Relaxed surfaces of InGa7N8 (Cm)

Miller indices refer to the conventional cell with roughly a = 10.6 Å, b = 6.5 Å, c = 7.8 Å, beta = 133.2°. A slab's termination, or an adsorbate's site, needn't be the most stable one. Unless it was free, the lattice is the bulk crystal's, which may come from another functional.

A (001) slab (14 Ga, 2 In and 16 N atoms), relaxed in r2SCAN+rVV10 with the first 16 atoms held:
32
Lattice="6.1532 0 0 -2.7833 5.4877 0 0 0 23.6561" pbc="T T F"
Ga 0.859 1.38 9.977
N -0.815 2.407 9.983
Ga 2.527 4.098 9.977
N 0.855 5.126 9.983
N 2.306 2.363 10.793
Ga 3.959 1.347 10.892
Ga -0.584 4.137 10.893
N -2.258 5.165 10.903
N 4.464 1.037 12.775
In 1.675 2.75 12.753
N -0.125 3.856 12.758
Ga -2.778 5.484 12.783
Ga 3.066 0.004 13.719
Ga 4.754 2.751 13.719
N 1.374 0.943 13.763
N 3.15 3.836 13.763
N 4.326 1.122 7.15
In 6.05 0.064 7.169
N 0.024 3.764 7.289
Ga 1.569 2.815 7.513
N 1.476 1.04 8.13
Ga -1.369 2.719 8.066
N 3.11 3.7 8.13
Ga 0.326 5.479 8.066
N -0.79 2.378 15.597
N 0.892 5.117 15.597
Ga 0.874 1.328 15.667
Ga 2.581 4.107 15.667
Ga 3.803 1.443 16.191
Ga -0.669 4.189 16.211
N 2.27 2.385 16.39
N -2.198 5.128 16.483

A (010) slab (28 Ga, 4 In and 32 N atoms), relaxed in r2SCAN+rVV10:
64
Lattice="7.6521 0 0 -0.48 7.6511 0 0 0 27.2485" pbc="T T F"
N 4.571 3.752 7.049
N -0.2 3.968 7.136
Ga 6.05 2.636 7.249
Ga 5.94 5.03 7.354
Ga 3.478 3.746 8.601
In 0.19 0.052 8.746
N 6.748 1.779 8.766
Ga 0.557 3.282 8.753
N 5.796 6.255 8.763
N 2.19 2.352 8.879
N 2.714 5.509 8.926
Ga 3.993 6.782 9.129
N 4.82 3.619 10.2
N 4.297 0.493 10.436
Ga 2.491 1.29 10.409
Ga 5.648 1.896 10.359
N 0.229 4.303 10.428
Ga 6.107 5.048 10.401
Ga 1.589 5.703 10.444
N 0.758 7.443 10.501
In 3.617 3.811 11.929
N 6.739 1.711 11.986
Ga 0.428 3.151 12
N 5.827 6.19 11.987
Ga -0.452 7.631 12.023
N 2.156 2.28 12.054
N 2.668 5.682 12.064
Ga 4.044 7.04 12.073
Ga 2.491 1.243 13.639
Ga 5.641 1.902 13.614
N 0.23 4.301 13.59
Ga 6.077 5.069 13.609
Ga 1.575 5.728 13.635
N 0.715 7.451 13.559
N 4.296 0.475 13.659
N 4.781 3.625 13.69
N 6.734 1.856 15.184
Ga 0.458 3.215 15.176
Ga 3.614 3.805 15.225
N 5.742 6.106 15.194
Ga 4.014 6.976 15.248
N 2.241 2.365 15.261
N 2.673 5.536 15.263
In -0.449 7.637 15.32
N 4.824 3.618 16.747
N 4.295 0.477 16.82
Ga 2.521 1.222 16.848
Ga 5.655 1.877 16.804
N 0.231 4.319 16.812
Ga 6.077 5.115 16.84
Ga 1.582 5.721 16.889
N 0.754 7.444 17.048
Ga 0.407 2.956 18.119
N 6.78 1.683 18.322
N 5.776 6.177 18.37
N 2.21 2.43 18.486
In 3.776 3.877 18.502
N 2.682 5.604 18.482
Ga 4.143 7.108 18.496
Ga 7.064 7.572 18.648
Ga 2.354 1.204 19.894
Ga 1.984 6.461 19.999
N 3.866 0.142 20.112
N 0.505 7.577 20.199

A (001) slab (14 Ga, 2 In and 16 N atoms), relaxed in r2SCAN+rVV10 with the first 16 atoms held:
32
Lattice="6.1532 0 0 -2.7833 5.4877 0 0 0 23.7087" pbc="T T F"
In 1.675 2.75 9.946
N 4.464 1.037 9.969
N -0.125 3.856 9.951
Ga -2.778 5.484 9.977
Ga 3.066 0.004 10.912
Ga 4.754 2.751 10.912
N 1.374 0.943 10.956
N 3.15 3.836 10.956
Ga 0.834 1.359 12.753
N -0.839 2.387 12.759
Ga 2.535 4.129 12.753
N 0.861 5.156 12.759
N -2.171 5.112 13.569
Ga 3.875 1.399 13.669
N 2.202 2.427 13.679
Ga -0.517 4.096 13.668
N -0.792 2.389 7.261
N 0.881 5.113 7.261
Ga 0.74 1.434 7.395
Ga 2.425 4.179 7.395
N 2.329 2.348 7.872
Ga 3.985 1.331 8.003
Ga -0.535 4.107 8.014
N -2.208 5.134 8.057
N 4.387 1.085 15.535
N 0.021 3.766 15.59
Ga 1.716 2.725 15.662
In -2.767 5.478 15.651
Ga 2.93 0.092 16.22
Ga 4.613 2.833 16.22
N 1.477 1.102 16.583
N 3.055 3.672 16.583

A (001) slab (21 Ga, 3 In and 24 N atoms), relaxed in r2SCAN+rVV10 with the first 23 atoms held:
48
Lattice="6.1532 0 0 -2.7833 5.4877 0 0 0 29.2389" pbc="T T F"
Ga 3.959 1.347 10.892
Ga -0.584 4.137 10.893
N -2.258 5.165 10.903
N 4.464 1.037 12.775
In 1.675 2.75 12.753
N -0.125 3.856 12.758
Ga -2.778 5.484 12.783
Ga 3.066 0.004 13.719
Ga 4.754 2.751 13.719
N 1.374 0.943 13.763
N 3.15 3.836 13.763
Ga 0.834 1.359 15.559
N -0.839 2.387 15.566
Ga 2.535 4.129 15.559
N 0.861 5.156 15.566
N -2.171 5.112 16.376
Ga 3.875 1.399 16.476
N 2.202 2.427 16.486
Ga -0.517 4.096 16.474
In 6.134 0.012 18.336
N 4.334 1.117 18.341
Ga 1.682 2.746 18.366
N -0.013 3.787 18.358
In 6.025 0.079 7.173
N 4.3 1.138 7.168
N 0.011 3.772 7.315
Ga 1.555 2.824 7.55
Ga 3.086 0.003 8.082
N 1.45 1.044 8.149
Ga 4.763 2.734 8.082
N 3.094 3.722 8.149
Ga 0.82 1.375 10
N -0.832 2.409 10.006
Ga 2.515 4.134 10
N 0.845 5.14 10.006
N 2.294 2.37 10.763
Ga 3.029 0.031 19.244
Ga 4.712 2.773 19.244
N 1.442 1.118 19.35
N 3.024 3.696 19.35
N -0.837 2.4 21.139
N 0.851 5.148 21.139
Ga 0.85 1.394 21.252
Ga 2.512 4.099 21.252
Ga -0.71 4.214 21.735
Ga 3.755 1.473 21.753
N -2.241 5.155 21.96
N 2.229 2.41 22.063

A (001) slab (21 Ga, 3 In and 24 N atoms), relaxed in r2SCAN+rVV10 with the first 24 atoms held:
48
Lattice="6.1532 0 0 -2.7833 5.4877 0 0 0 29.2915" pbc="T T F"
Ga 3.066 0.004 10.912
Ga 4.754 2.751 10.912
N 1.374 0.943 10.956
N 3.15 3.836 10.956
Ga 0.834 1.359 12.753
N -0.839 2.387 12.759
Ga 2.535 4.129 12.753
N 0.861 5.156 12.759
N -2.171 5.112 13.569
Ga 3.875 1.399 13.669
N 2.202 2.427 13.679
Ga -0.517 4.096 13.668
In 6.134 0.012 15.529
N 4.334 1.117 15.534
Ga 1.682 2.746 15.56
N -0.013 3.787 15.552
Ga 3.06 0.013 16.495
N 1.457 1.098 16.539
Ga 4.743 2.753 16.495
N 3.05 3.692 16.539
Ga 0.841 1.391 18.336
N -0.832 2.417 18.342
Ga 2.51 4.108 18.336
N 0.838 5.137 18.342
N -0.806 2.4 7.284
N 0.865 5.121 7.284
Ga 0.723 1.44 7.418
Ga 2.413 4.192 7.418
N 2.315 2.357 7.885
Ga 3.97 1.341 8.015
Ga -0.553 4.118 8.04
N -2.226 5.145 8.091
Ga 6.124 0.018 10.026
N 4.443 1.05 9.993
In 1.666 2.756 9.955
N -0.128 3.857 9.978
Ga 3.908 1.379 19.191
N 2.262 2.389 19.187
Ga -0.623 4.161 19.184
N -2.284 5.181 19.244
N 4.456 1.042 21.127
N -0.123 3.854 21.067
Ga 6.149 0.003 21.231
In 1.653 2.764 21.261
Ga 2.891 0.114 21.754
Ga 4.576 2.858 21.754
N 1.336 0.941 22.156
N 3.135 3.87 22.156
